Relaxed point defects in HfGe2F8 (C2/m)

Each is one defect in a periodic cell, named by the atoms that it adds and removes. Nearby atoms may have rearranged, and its site needn't be the most stable one. Unless it was free, the lattice is the bulk crystal's, which may come from another functional.

Ge in place of one Hf atom (F64Ge17Hf7, charge -2), loosely relaxed in r2SCAN+rVV10:
88
Lattice="9.2104 7.2395 0.1817 -9.2104 7.2395 -0.1817 6.514 0 10.0045" pbc="T T T"
Hf -4.602 10.859 -0.091
Hf 0 7.238 0.003
F -5.668 7.25 0.278
F -1.163 3.51 0.422
F -1.166 11 0.419
F 3.295 7.249 0.477
F -3.694 5.028 0.985
F -3.681 9.449 0.974
F 0.913 5.833 1.051
F 0.901 8.633 1.063
F 5.457 5.015 1.222
F 5.462 9.46 1.212
F 0.939 1.516 1.291
Ge -3.638 7.236 1.313
F -1.514 7.223 1.349
F 0.957 12.951 1.299
Ge 0.889 3.439 1.427
F 3.072 3.524 1.36
F 3.071 10.94 1.362
Ge 0.887 11.036 1.429
Ge 5.589 7.238 1.58
F 7.469 7.239 1.562
Ge -2.25 3.618 3.482
Ge 2.368 7.242 3.537
Ge -2.246 10.863 3.479
Ge 2.316 0 3.558
F 0.241 7.244 3.636
F 4.835 3.621 3.762
F -2.189 5.809 3.796
F -2.194 8.674 3.803
F 4.833 10.872 3.764
F 2.394 2.2 3.912
F 2.408 5.048 3.908
F 9.414 7.249 3.894
F 2.414 9.433 3.898
F 2.381 12.281 3.927
F 6.982 5.806 4.043
F 6.97 8.676 4.056
F -4.791 7.227 4.406
F -0.198 3.579 4.49
F -0.196 10.882 4.488
F 4.416 7.229 4.607
Hf -1.325 7.24 4.877
Hf 3.259 3.619 4.998
Hf 3.255 10.856 5
Hf 7.842 7.239 5.123
F 2.101 7.246 5.387
F 6.711 3.6 5.51
F 6.711 10.898 5.511
F 11.309 7.249 5.596
F -0.453 5.802 5.942
F -0.46 8.676 5.95
F 4.134 2.198 6.074
F 4.099 5.044 6.101
F -2.894 7.235 6.11
F 4.106 9.428 6.09
F 4.12 12.276 6.086
F 1.681 3.604 6.234
F 8.709 5.804 6.198
F 8.701 8.669 6.209
F 1.679 10.858 6.237
Ge -5.008 7.236 6.264
F 6.275 7.229 6.362
Ge 8.763 3.615 6.518
Ge 4.149 7.236 6.458
Ge 8.766 10.86 6.521
Ge 0.946 7.247 8.411
F -0.926 7.257 8.416
Ge 5.622 3.444 8.574
F 3.447 3.544 8.642
F 3.444 10.946 8.64
Ge 5.618 11.037 8.569
F 5.547 1.529 8.725
F 8.035 7.243 8.666
Ge 10.15 7.24 8.692
F 5.541 12.948 8.691
F 1.057 5.019 8.784
F 1.065 9.464 8.776
F 5.621 5.834 8.939
F 10.197 5.028 9.031
F 5.603 8.631 8.954
F 10.206 9.451 9.017
F 3.236 7.227 9.532
F 7.683 3.478 9.581
F 7.682 10.986 9.583
F 12.195 7.231 9.716
Ge -2.694 7.24 9.818
Hf 1.907 3.619 9.912

Ge in place of one Hf atom (F64Ge17Hf7, charge -1, atomic moments summing to 0.9 μB), loosely relaxed in r2SCAN+rVV10:
88
Lattice="9.2104 7.2395 0.1817 -9.2104 7.2395 -0.1817 6.514 0 10.0045" pbc="T T T"
Hf 0.001 7.236 0
F -5.737 7.247 0.333
F -1.158 3.556 0.438
F -1.16 10.949 0.436
F 3.398 7.249 0.505
F -3.704 5.028 0.987
F -3.689 9.45 0.974
F 0.828 1.42 1.122
F 0.875 5.807 1.071
F 0.863 8.658 1.082
F 0.838 13.05 1.113
F 5.451 5.03 1.211
F 5.458 9.445 1.2
F 3.049 3.524 1.34
Ge -3.661 7.237 1.314
F -1.552 7.224 1.288
F 3.047 10.943 1.341
Ge 0.895 3.468 1.401
F 7.623 7.232 1.416
Ge 0.893 11.01 1.403
Ge 5.644 7.238 1.516
Ge -2.258 3.622 3.482
Ge -2.256 10.86 3.482
Ge 2.324 0.001 3.567
F 0.234 7.244 3.647
Ge 2.361 7.241 3.56
F 4.831 3.616 3.756
F -2.193 5.812 3.803
F -2.198 8.671 3.81
F 4.829 10.876 3.758
F 2.393 2.198 3.905
F 2.402 5.043 3.907
F 9.424 7.247 3.874
F 2.41 9.438 3.897
F 2.381 12.282 3.918
F 6.998 5.815 4.007
F 6.986 8.666 4.02
F -4.796 7.228 4.4
F -0.192 3.599 4.488
F -0.192 10.861 4.487
F 4.417 7.229 4.592
Hf -1.331 7.24 4.892
Hf 3.259 3.619 4.999
Hf 3.257 10.857 5.001
Hf 7.847 7.239 5.107
F 2.099 7.247 5.409
F 6.707 3.619 5.512
F 6.706 10.879 5.512
F 11.313 7.248 5.603
F -0.47 5.813 5.98
F -0.478 8.663 5.989
F 4.135 2.197 6.082
F 4.104 5.039 6.104
F -2.905 7.234 6.127
F 4.113 9.434 6.094
F 4.123 12.278 6.095
F 1.685 3.599 6.242
F 8.715 5.807 6.188
F 8.706 8.666 6.2
F 1.684 10.862 6.244
Ge -5.018 7.238 6.254
Ge 4.156 7.235 6.441
F 6.282 7.23 6.352
Ge 8.772 3.618 6.517
Ge 8.775 10.855 6.518
Ge 0.875 7.245 8.479
Ge 5.621 3.471 8.599
F -1.099 7.252 8.582
Ge 5.619 11.016 8.596
F 3.47 3.539 8.662
F 8.072 7.242 8.721
Ge 10.176 7.239 8.688
F 3.468 10.959 8.66
F 1.057 5.032 8.798
F 1.068 9.45 8.789
F 5.678 1.428 8.887
F 5.656 5.811 8.918
F 5.641 8.659 8.933
F 5.684 13.052 8.872
F 10.207 5.03 9.026
F 10.217 9.45 9.014
F 3.127 7.227 9.5
F 7.678 3.533 9.563
F 7.676 10.928 9.564
F 12.258 7.23 9.663
Hf 1.909 3.618 9.912
Ge 6.514 0.005 10.003
Hf 11.121 3.621 10.094
